Relaxed structures: Cmmm BiTi8O7(010) on Cmcm SrSn(001)

4 cells of BiTi8O7(010) on 3 of SrSn(001), with [10-2] along [310]; the film is strained by +0.2% and −2.5% in the plane and +1.1% along its normal. The learned potential PET-MAD placed the film on the substrate, for up to three pairs of terminations. DFT then relaxed up to 6 Å on each side of the interface, with the rest of the substrate held and the rest of the film rigid, and the same atoms of each slab alone.

The interface (8 Bi, 56 O, 18 Sn, 18 Sr and 64 Ti atoms), relaxed in r2SCAN+rVV10:
164
Lattice="7.6062 6.0337 0 -7.6062 6.0337 0 0 0 43.2" pbc="T T F"
Sr 0.002 1.583 7.061
Sn -5.069 5.172 7.067
Sn 0.002 5.172 7.067
Sn 5.072 5.172 7.067
Sr -2.533 7.617 7.061
Sr 2.538 7.617 7.061
Sr -2.532 4.346 9.365
Sr 2.538 4.346 9.365
Sn -5.071 6.895 9.392
Sn -0.001 6.895 9.392
Sn 5.07 6.895 9.392
Sr 0.003 10.379 9.365
Sr 0 1.642 11.694
Sn -5.071 5.078 11.694
Sn 0 5.078 11.694
Sn 5.071 5.078 11.694
Sr -2.535 7.675 11.694
Sr 2.535 7.675 11.694
Sr -0.001 10.426 13.94
Sr -2.542 4.432 13.958
Sr 2.542 4.433 13.959
Sn -5.044 6.959 13.968
Sn 0 6.991 13.966
Sn 5.046 6.958 13.97
Sr 0.003 1.721 16.064
Sn -0.002 5.155 16.227
Sn -5.144 5.125 16.251
Sn 5.145 5.131 16.26
Sr -2.545 7.643 16.339
Sr 2.545 7.643 16.335
Sr -2.608 4.39 18.329
Sr 2.601 4.385 18.324
Sr 0.004 10.306 18.453
Sn -5.554 6.965 18.591
Sn 5.577 6.974 18.598
Sn 0.005 6.759 18.765
Bi -3.711 7.25 21.159
Bi 3.738 7.25 21.163
O 0.013 10.29 21.156
Ti -6.254 5.788 21.332
Ti 6.284 5.79 21.334
O 0.015 1.254 21.42
O 0.015 4.149 21.382
Bi -3.797 4.23 21.44
Bi 3.826 4.229 21.429
Ti -1.273 5.71 21.436
Ti 1.301 5.712 21.439
Ti -1.34 2.7 21.493
Ti 1.371 2.7 21.497
Ti -1.288 8.733 21.476
Ti 1.318 8.735 21.477
O 0.015 7.243 21.609
O -1.322 2.722 23.443
O 1.351 2.718 23.445
O -1.306 5.714 23.443
O 1.334 5.71 23.445
O -6.259 5.752 23.408
O 6.288 5.755 23.408
O -1.305 8.817 23.433
O 1.333 8.815 23.434
Ti -2.396 4.237 24.282
Ti 2.425 4.235 24.282
Ti -5.187 4.254 24.28
Ti 5.217 4.255 24.28
Ti -5.186 7.241 24.276
Ti 5.216 7.243 24.274
Ti -2.365 7.256 24.261
Ti 2.395 7.254 24.26
O -3.781 5.768 24.386
O 3.812 5.767 24.385
O -3.781 8.746 24.384
O 3.81 8.745 24.384
Ti 0.014 11.787 24.846
Ti 0.013 2.722 24.875
Ti 0.013 5.756 24.871
Ti 0.013 8.761 24.878
Ti -3.786 5.748 26.389
Ti 3.821 5.748 26.389
Ti -3.786 8.765 26.389
Ti 3.821 8.765 26.389
O 0.017 2.731 26.84
O 0.017 5.747 26.84
O 0.017 8.764 26.84
O 0.017 11.781 26.84
Ti -1.399 1.232 26.964
Ti 1.432 1.217 26.958
Ti -1.399 4.249 26.964
Ti 1.432 4.234 26.958
Ti -1.399 7.266 26.964
Ti 1.432 7.251 26.958
Ti -1.399 10.283 26.964
Ti 1.432 10.268 26.958
O -2.443 2.728 27.849
O 2.473 2.739 27.847
O -2.443 5.744 27.849
O 5.163 5.744 27.849
O -5.133 5.756 27.847
O 2.473 5.756 27.847
O -2.443 8.761 27.849
O 2.473 8.773 27.847
Bi 0.021 1.225 29.859
Ti 2.5 2.686 29.859
Ti -2.452 2.772 29.864
O -3.784 4.24 29.861
Bi 0.021 4.242 29.859
O 3.823 4.24 29.861
Ti -5.107 5.703 29.859
Ti 2.5 5.703 29.859
Ti -2.452 5.789 29.864
Ti 5.154 5.789 29.864
O -3.783 7.257 29.861
Bi 0.021 7.259 29.859
O 3.823 7.257 29.861
Ti 2.5 8.72 29.859
Ti -2.452 8.806 29.864
Bi 0.021 10.276 29.859
O -2.42 2.737 31.867
O 2.45 2.731 31.865
O -5.156 5.748 31.865
O 2.45 5.748 31.865
O -2.42 5.754 31.867
O 5.186 5.754 31.867
O -2.42 8.77 31.867
O 2.45 8.765 31.865
Ti -1.383 1.23 32.78
Ti 1.42 1.224 32.785
Ti -1.383 4.246 32.78
Ti 1.42 4.241 32.785
Ti -1.383 7.263 32.78
Ti 1.419 7.258 32.785
Ti -1.383 10.28 32.78
Ti 1.42 10.275 32.785
O 0.018 2.734 32.908
O 0.018 5.751 32.908
O 0.018 8.768 32.908
O 0.018 11.785 32.908
Ti -3.787 5.75 33.278
Ti 3.82 5.75 33.278
Ti -3.787 8.767 33.278
Ti 3.819 8.767 33.278
Ti 0.014 2.739 34.932
Ti 0.014 5.756 34.932
Ti 0.014 8.773 34.932
Ti 0.014 11.789 34.932
O -3.788 5.751 35.257
O 3.818 5.751 35.257
O -3.788 8.768 35.257
O 3.818 8.768 35.257
Ti -5.239 4.247 35.376
Ti -2.336 4.245 35.371
Ti 2.367 4.247 35.376
Ti 5.27 4.245 35.371
Ti -5.239 7.264 35.376
Ti -2.337 7.262 35.371
Ti 2.367 7.264 35.376
Ti 5.27 7.262 35.371
O -1.429 2.736 36.193
O 1.457 2.738 36.194
O -6.149 5.755 36.194
O -1.429 5.753 36.193
O 1.457 5.755 36.194
O 6.178 5.753 36.193
O -1.429 8.77 36.193
O 1.457 8.772 36.194

The strained slab of Cmmm BiTi8O7(010) alone (8 Bi, 56 O and 64 Ti atoms), relaxed in r2SCAN+rVV10:
128
Lattice="7.6062 6.0337 0 -7.6062 6.0337 0 0 0 28.8" pbc="T T F"
Bi -3.782 4.277 7.118
Bi 3.824 4.277 7.118
O 0.021 1.26 7.221
O 0.021 4.276 7.207
Bi -3.781 7.294 7.168
O 0.022 7.293 7.222
Bi 3.824 7.294 7.166
O 0.021 10.31 7.207
Ti -1.331 2.769 7.539
Ti 1.373 2.769 7.539
Ti -6.233 5.784 7.539
Ti -1.331 5.783 7.539
Ti 1.373 5.784 7.539
Ti 6.275 5.783 7.54
Ti -1.33 8.803 7.539
Ti 1.373 8.803 7.539
O -1.289 2.769 9.447
O 1.332 2.765 9.447
O -6.274 5.783 9.447
O -1.289 5.788 9.447
O 1.333 5.783 9.447
O 6.317 5.788 9.447
O -1.289 8.803 9.447
O 1.332 8.799 9.447
Ti -5.174 4.276 10.289
Ti -2.388 4.277 10.29
Ti 2.432 4.276 10.29
Ti 5.218 4.277 10.29
Ti -5.184 7.293 10.291
Ti -2.379 7.294 10.292
Ti 2.423 7.293 10.291
Ti 5.227 7.294 10.292
O -3.781 5.793 10.388
O 3.825 5.793 10.387
O -3.781 8.794 10.387
O 3.825 8.794 10.387
Ti 0.021 2.776 10.907
Ti 0.021 5.778 10.907
Ti 0.021 8.81 10.907
Ti 0.021 11.811 10.907
Ti -3.78 5.785 12.416
Ti 3.826 5.785 12.416
Ti -3.78 8.802 12.416
Ti 3.826 8.802 12.416
O 0.023 2.767 12.867
O 0.023 5.784 12.867
O 0.023 8.801 12.867
O 0.023 11.818 12.867
Ti -1.393 1.269 12.991
Ti 1.438 1.254 12.985
Ti -1.393 4.286 12.991
Ti 1.438 4.27 12.985
Ti -1.393 7.303 12.991
Ti 1.438 7.287 12.985
Ti -1.393 10.319 12.991
Ti 1.438 10.304 12.985
O -2.438 2.764 13.876
O 2.479 2.776 13.874
O -5.128 5.793 13.874
O -2.438 5.781 13.876
O 2.479 5.793 13.874
O 5.168 5.781 13.876
O -2.438 8.798 13.876
O 2.479 8.809 13.874
Bi 0.027 1.262 15.886
Ti 2.505 2.723 15.886
Ti -2.446 2.809 15.891
O -3.778 4.277 15.888
Bi 0.027 4.279 15.886
O 3.828 4.277 15.888
Ti -5.101 5.74 15.886
Ti 2.505 5.74 15.886
Ti -2.446 5.826 15.891
Ti 5.16 5.826 15.891
O -3.778 7.293 15.888
Bi 0.027 7.295 15.886
O 3.828 7.293 15.888
Ti -2.446 8.843 15.891
Ti 2.505 8.757 15.886
Bi 0.027 10.312 15.886
O -2.414 2.773 17.894
O 2.455 2.768 17.892
O -5.151 5.785 17.892
O -2.414 5.79 17.894
O 2.455 5.785 17.892
O 5.192 5.79 17.894
O -2.414 8.807 17.894
O 2.455 8.802 17.892
Ti -1.377 1.266 18.807
Ti 1.425 1.261 18.812
Ti -1.377 4.283 18.807
Ti 1.425 4.278 18.812
Ti -1.377 7.3 18.807
Ti 1.425 7.295 18.812
Ti -1.378 10.317 18.807
Ti 1.425 10.312 18.812
O 0.023 2.771 18.935
O 0.023 5.788 18.935
O 0.023 8.805 18.935
O 0.023 11.822 18.935
Ti -3.781 5.787 19.305
Ti 3.825 5.787 19.305
Ti -3.781 8.804 19.305
Ti 3.825 8.804 19.305
Ti 0.02 2.775 20.959
Ti 0.02 5.792 20.959
Ti 0.02 8.809 20.959
Ti 0.02 11.826 20.959
O -3.783 5.788 21.284
O 3.823 5.788 21.284
O -3.783 8.805 21.284
O 3.823 8.805 21.284
Ti -5.233 4.284 21.403
Ti -2.331 4.282 21.398
Ti 2.373 4.284 21.403
Ti 5.275 4.282 21.398
Ti -5.233 7.3 21.403
Ti -2.331 7.298 21.398
Ti 2.373 7.3 21.403
Ti 5.275 7.298 21.398
O -1.423 2.773 22.22
O 1.463 2.775 22.221
O -6.143 5.792 22.221
O -1.423 5.79 22.22
O 1.463 5.792 22.221
O 6.183 5.79 22.22
O -1.423 8.807 22.22
O 1.463 8.809 22.221

The interface (8 Bi, 56 O, 18 Sn, 18 Sr and 64 Ti atoms), relaxed in r2SCAN+rVV10:
164
Lattice="7.6062 6.0337 0 -7.6062 6.0337 0 0 0 43.2" pbc="T T F"
Sr 0.002 1.583 7.125
Sn -5.069 5.172 7.131
Sn 0.002 5.172 7.131
Sn 5.072 5.172 7.131
Sr -2.533 7.617 7.125
Sr 2.538 7.617 7.125
Sr -2.532 4.346 9.429
Sr 2.538 4.346 9.429
Sr 0.003 10.379 9.429
Sn -5.071 6.895 9.456
Sn -0.001 6.895 9.456
Sn 5.07 6.895 9.456
Sr 0 1.642 11.758
Sn -5.071 5.078 11.758
Sn 0 5.078 11.758
Sn 5.071 5.078 11.758
Sr -2.535 7.675 11.758
Sr 2.535 7.675 11.758
Sr 2.518 4.452 14.031
Sn 5.074 7.016 13.983
Sr 0.023 10.488 14.032
Sn -5.025 6.978 14.058
Sn -0.041 6.979 14.056
Sr -2.531 4.498 14.161
Sr 0.024 1.878 16.106
Sr 2.523 7.917 16.096
Sn 5.075 5.144 16.162
Sr -2.53 7.723 16.437
Sn -5.149 5.278 16.499
Sn 0.096 5.277 16.493
Sn 5.071 7.28 18.024
Sn -5.53 7.283 18.543
Sn 0.483 7.281 18.534
Sr 2.894 4.64 18.69
Sr -0.342 10.669 18.69
Sr -2.498 4.429 19.149
O 3.721 2.978 20.845
O 3.694 5.783 20.848
O 6.527 5.78 20.849
O -1.104 9.012 20.846
O -1.138 2.906 20.852
O -3.813 5.726 20.876
O -1.179 5.723 20.878
O 3.756 8.939 20.852
Ti -4.864 7.351 21.521
Ti -0.126 7.351 21.523
Ti -0.089 1.327 21.594
Ti 2.708 7.362 21.597
O 1.309 2.875 21.74
O 1.309 8.906 21.739
Ti -4.859 4.335 21.756
Ti -0.13 4.335 21.757
Ti 2.73 4.339 21.838
O -6.285 5.798 21.773
O 1.296 5.798 21.769
Ti -0.11 10.372 21.838
Ti -2.494 2.783 22.241
Ti 5.111 5.881 22.19
Ti -2.495 8.829 22.188
Ti -2.495 5.923 22.28
Ti 1.308 2.772 23.758
Ti -6.274 5.908 23.767
Ti 1.29 5.908 23.766
Ti 1.312 8.806 23.758
O -2.494 2.839 24.229
O 5.112 5.831 24.197
O -2.494 8.904 24.204
Ti -1.092 1.314 24.343
Ti -3.903 4.34 24.349
Ti -1.085 4.337 24.347
Ti 3.7 4.344 24.335
O -2.494 5.828 24.259
Ti 3.711 7.351 24.346
Ti -1.081 10.375 24.333
Ti -3.885 7.372 24.366
Ti -1.103 7.369 24.363
O -0.025 2.83 25.223
O 2.64 2.855 25.226
O -4.957 5.845 25.235
O -0.03 5.84 25.232
O 2.643 5.848 25.223
O -0.022 8.882 25.225
O 2.643 8.87 25.225
O -0.025 11.875 25.222
O 1.31 1.325 27.218
Ti -0.013 2.788 27.215
Ti 2.642 2.874 27.221
Bi -2.491 4.344 27.216
O 1.31 4.342 27.218
Bi 5.115 4.344 27.216
Ti -0.013 5.805 27.215
Ti -4.965 5.891 27.221
Ti 2.641 5.891 27.221
Bi -2.492 7.361 27.216
O 1.31 7.359 27.218
Bi 5.115 7.361 27.216
Ti -0.013 8.822 27.215
Ti 2.642 8.908 27.221
O 1.31 10.376 27.218
Ti -0.013 11.839 27.215
O -0.04 2.84 29.231
O 2.648 2.826 29.232
O -4.958 5.843 29.232
O 2.648 5.843 29.232
O -0.04 5.857 29.231
O -0.04 8.874 29.231
O 2.648 8.86 29.232
O -0.04 11.891 29.231
Ti -1.084 1.32 30.119
Ti -3.91 4.346 30.115
Ti -1.084 4.337 30.119
Ti 3.696 4.346 30.115
Ti -3.91 7.363 30.115
Ti -1.084 7.354 30.119
Ti 3.696 7.363 30.115
Ti -1.084 10.371 30.119
O -2.496 2.832 30.235
O -2.496 5.849 30.235
O 5.11 5.849 30.235
O -2.496 8.866 30.235
Ti 1.307 2.831 30.689
Ti -6.299 5.848 30.689
Ti 1.307 5.848 30.689
Ti 1.307 8.865 30.689
Ti -2.5 2.834 32.209
Ti -2.5 5.851 32.209
Ti 5.106 5.851 32.209
Ti -2.5 8.868 32.209
O 1.304 2.832 32.687
O -6.303 5.849 32.687
O 1.304 5.849 32.687
O 1.304 8.866 32.687
Ti -0.091 1.323 32.779
Ti -4.906 4.341 32.774
Ti -0.091 4.34 32.779
Ti 2.7 4.341 32.774
Ti -4.906 7.358 32.774
Ti -0.091 7.357 32.779
Ti 2.7 7.358 32.774
Ti -0.091 10.374 32.779
O -1.156 2.83 33.665
O -1.157 5.847 33.665
O 6.45 5.847 33.665
O -3.845 5.852 33.664
O 3.761 5.852 33.664
O -3.845 8.869 33.664
O -1.157 8.864 33.665
O 3.761 8.869 33.664
Ti -1.172 2.822 35.557
Ti -3.837 5.844 35.554
Ti -1.172 5.839 35.557
Ti 3.769 5.844 35.554
Ti 6.434 5.839 35.557
Ti -3.837 8.861 35.554
Ti -1.172 8.856 35.557
Ti 3.769 8.861 35.554
O -2.507 4.336 35.843
O 5.099 4.336 35.843
O -2.507 7.353 35.843
O 5.099 7.353 35.843
Bi 1.299 1.319 36.077
Bi 1.299 4.335 36.077
Bi 1.299 7.352 36.077
Bi 1.299 10.369 36.077

The strained slab of Cmmm BiTi8O7(010) alone (8 Bi, 56 O and 64 Ti atoms), relaxed in r2SCAN+rVV10:
128
Lattice="7.6062 6.0337 0 -7.6062 6.0337 0 0 0 28.8" pbc="T T F"
O -1.098 2.867 6.848
O -3.874 5.884 6.847
O -1.098 5.884 6.848
O 3.732 5.884 6.847
O 6.508 5.884 6.848
O -3.874 8.901 6.847
O -1.098 8.9 6.848
O 3.732 8.901 6.847
Ti -0.132 1.358 7.624
O 1.317 2.867 7.634
Ti -4.839 4.375 7.623
Ti -0.132 4.375 7.624
Ti 2.767 4.375 7.623
O -6.289 5.884 7.634
O 1.317 5.884 7.634
Ti -4.839 7.392 7.623
Ti -0.132 7.392 7.624
Ti 2.767 7.392 7.623
O 1.317 8.901 7.634
Ti -0.132 10.409 7.624
Ti -2.486 2.867 8.15
Ti -2.486 5.884 8.15
Ti 5.12 5.884 8.15
Ti -2.486 8.901 8.15
Ti 1.319 2.867 9.669
Ti -6.287 5.884 9.669
Ti 1.319 5.884 9.669
Ti 1.319 8.901 9.669
O -2.485 2.868 10.147
O -2.485 5.884 10.147
O 5.121 5.884 10.147
O -2.485 8.901 10.147
Ti -1.081 1.357 10.269
Ti -3.89 4.378 10.272
Ti -1.081 4.374 10.269
Ti 3.716 4.378 10.272
Ti -3.89 7.394 10.272
Ti -1.081 7.391 10.269
Ti 3.716 7.394 10.272
Ti -1.081 10.408 10.269
O -0.014 2.865 11.142
O 2.649 2.871 11.144
O -4.957 5.888 11.144
O -0.014 5.882 11.142
O 2.649 5.888 11.144
O -0.014 8.899 11.142
O 2.649 8.904 11.144
O -0.014 11.915 11.142
O 1.319 1.36 13.137
Ti -0.004 2.823 13.135
Ti 2.651 2.909 13.14
Bi -2.482 4.379 13.136
O 1.319 4.377 13.137
Bi 5.124 4.379 13.136
Ti -0.004 5.84 13.135
Ti -4.956 5.926 13.14
Ti 2.651 5.926 13.14
Bi -2.482 7.395 13.136
O 1.319 7.393 13.137
Bi 5.124 7.395 13.136
Ti -0.004 8.857 13.135
Ti 2.651 8.943 13.14
O 1.319 10.41 13.137
Ti -0.004 11.873 13.135
O -0.031 2.875 15.15
O 2.657 2.861 15.151
O -4.949 5.878 15.151
O -0.031 5.892 15.15
O 2.657 5.878 15.151
O -0.031 8.909 15.15
O 2.657 8.895 15.151
O -0.031 11.925 15.15
Ti -1.075 1.355 16.038
Ti -3.901 4.381 16.035
Ti -1.075 4.372 16.038
Ti 3.706 4.381 16.035
Ti -3.901 7.398 16.035
Ti -1.075 7.389 16.038
Ti 3.706 7.398 16.035
Ti -1.075 10.406 16.038
O -2.487 2.866 16.155
O -2.487 5.883 16.155
O 5.119 5.883 16.155
O -2.487 8.9 16.155
Ti 1.316 2.866 16.609
Ti -6.29 5.883 16.609
Ti 1.316 5.883 16.609
Ti 1.316 8.9 16.609
Ti -2.491 2.869 18.129
Ti -2.491 5.886 18.129
Ti 5.115 5.886 18.129
Ti -2.491 8.903 18.129
O 1.313 2.867 18.607
O -6.293 5.883 18.607
O 1.313 5.883 18.607
O 1.313 8.9 18.607
Ti -0.082 1.358 18.698
Ti -4.897 4.376 18.694
Ti -0.082 4.375 18.698
Ti 2.709 4.376 18.694
Ti -4.897 7.393 18.694
Ti -0.082 7.392 18.698
Ti 2.709 7.393 18.694
Ti -0.082 10.409 18.698
O -1.147 2.865 19.585
O -3.836 5.887 19.584
O -1.147 5.882 19.585
O 3.77 5.887 19.584
O 6.459 5.882 19.585
O -3.836 8.904 19.584
O -1.147 8.899 19.585
O 3.77 8.904 19.584
Ti -1.163 2.857 21.476
Ti -3.828 5.878 21.473
Ti -1.163 5.874 21.476
Ti 3.778 5.878 21.473
Ti 6.443 5.874 21.476
Ti -3.828 8.895 21.473
Ti -1.163 8.891 21.476
Ti 3.778 8.895 21.473
O -2.498 4.371 21.763
O 5.108 4.371 21.763
O -2.498 7.388 21.763
O 5.108 7.388 21.763
Bi 1.308 1.353 21.997
Bi 1.308 4.37 21.997
Bi 1.308 7.387 21.997
Bi 1.308 10.404 21.997
